Relaxed structures: Cu4MnSi2S7

In Cu4MnSi2S7, every Mn atom was replaced by Fe, Co or Cd. Each began in the structure of Cu4MnSi2S7, and the atoms and the lattice relaxed within its symmetry.

Cu4MnSi2S7 (C2), spin-polarized, relaxed in PBEsol:
{"group": "C2", "cell": {"a": 11.443, "b": 5.254, "c": 8.224, "beta": 99.34}, "sites": [["Cu", "4c", 0.1397, 0.9975, 0.435], ["Cu", "4c", 0.2082, 0.4975, 0.1414], ["Mn", "2a", 0, 0.0163, 0], ["S", "2b", 0, 0.2731, 0.5], ["S", "4c", 0.0655, 0.7412, 0.2232], ["S", "4c", 0.1472, 0.2695, 0.9101], ["S", "4c", 0.2165, 0.7424, 0.646], ["Si", "4c", 0.077, 0.5201, 0.7119]]}

Cu4MnSi2S7 (C2), spin-polarized, relaxed in r2SCAN:
{"group": "C2", "cell": {"a": 11.522, "b": 5.325, "c": 8.297, "beta": 99.53}, "sites": [["Cu", "4c", 0.1404, 0.998, 0.436], ["Cu", "4c", 0.2091, 0.4984, 0.1424], ["Mn", "2a", 0, 0.015, 0], ["S", "2b", 0, 0.277, 0.5], ["S", "4c", 0.0645, 0.7365, 0.2263], ["S", "4c", 0.1471, 0.275, 0.9075], ["S", "4c", 0.2151, 0.7393, 0.647], ["Si", "4c", 0.077, 0.5199, 0.7108]]}

Cu4FeSi2S7 (C2), spin-polarized, not the ground state, relaxed in PBEsol:
{"group": "C2", "cell": {"a": 11.45, "b": 5.209, "c": 8.132, "beta": 98.5}, "sites": [["Cu", "4c", 0.1399, 0.9963, 0.4352], ["Cu", "4c", 0.2108, 0.5014, 0.1406], ["Fe", "2a", 0, 0.0105, 0], ["S", "2b", 0, 0.2747, 0.5], ["S", "4c", 0.0667, 0.7505, 0.2168], ["S", "4c", 0.1415, 0.2614, 0.9156], ["S", "4c", 0.2153, 0.7414, 0.6471], ["Si", "4c", 0.0747, 0.5195, 0.7157]]}

Cu4FeSi2S7 (C2), spin-polarized, not the ground state, relaxed in r2SCAN:
{"group": "C2", "cell": {"a": 11.522, "b": 5.283, "c": 8.213, "beta": 98.84}, "sites": [["Cu", "4c", 0.1403, 0.9966, 0.4356], ["Cu", "4c", 0.2107, 0.5014, 0.1412], ["Fe", "2a", 0, 0.011, 0], ["S", "2b", 0, 0.2785, 0.5], ["S", "4c", 0.0649, 0.7442, 0.2204], ["S", "4c", 0.1421, 0.2678, 0.9113], ["S", "4c", 0.2142, 0.7387, 0.6478], ["Si", "4c", 0.0754, 0.5196, 0.7136]]}

Cu4CoSi2S7 (C2), spin-polarized, not the ground state, relaxed in PBEsol:
{"group": "C2", "cell": {"a": 11.448, "b": 5.187, "c": 8.075, "beta": 98.05}, "sites": [["Co", "2a", 0, 0.0088, 0], ["Cu", "4c", 0.1395, 0.9942, 0.4361], ["Cu", "4c", 0.2117, 0.5039, 0.1407], ["S", "2b", 0, 0.2764, 0.5], ["S", "4c", 0.0672, 0.7551, 0.2141], ["S", "4c", 0.1397, 0.2587, 0.9186], ["S", "4c", 0.2153, 0.7391, 0.6482], ["Si", "4c", 0.0737, 0.5194, 0.7185]]}

Cu4CdSi2S7 (C2), relaxed in PBEsol:
{"group": "C2", "cell": {"a": 11.482, "b": 5.323, "c": 8.343, "beta": 99.89}, "sites": [["Cd", "2a", 0, 0.0182, 0], ["Cu", "4c", 0.1408, 0.9989, 0.4391], ["Cu", "4c", 0.2089, 0.4967, 0.1457], ["S", "2b", 0, 0.2693, 0.5], ["S", "4c", 0.0678, 0.7288, 0.2355], ["S", "4c", 0.1556, 0.2848, 0.9077], ["S", "4c", 0.2177, 0.7409, 0.6458], ["Si", "4c", 0.0785, 0.5192, 0.7081]]}

Cu4CdSi2S7 (C2), relaxed in r2SCAN:
{"group": "C2", "cell": {"a": 11.546, "b": 5.384, "c": 8.398, "beta": 100.12}, "sites": [["Cd", "2a", 0, 0.0181, 0], ["Cu", "4c", 0.141, 0.999, 0.4392], ["Cu", "4c", 0.2089, 0.4973, 0.1459], ["S", "2b", 0, 0.2741, 0.5], ["S", "4c", 0.0659, 0.7267, 0.2357], ["S", "4c", 0.1543, 0.2866, 0.9054], ["S", "4c", 0.2162, 0.7381, 0.6467], ["Si", "4c", 0.0784, 0.5192, 0.7079]]}
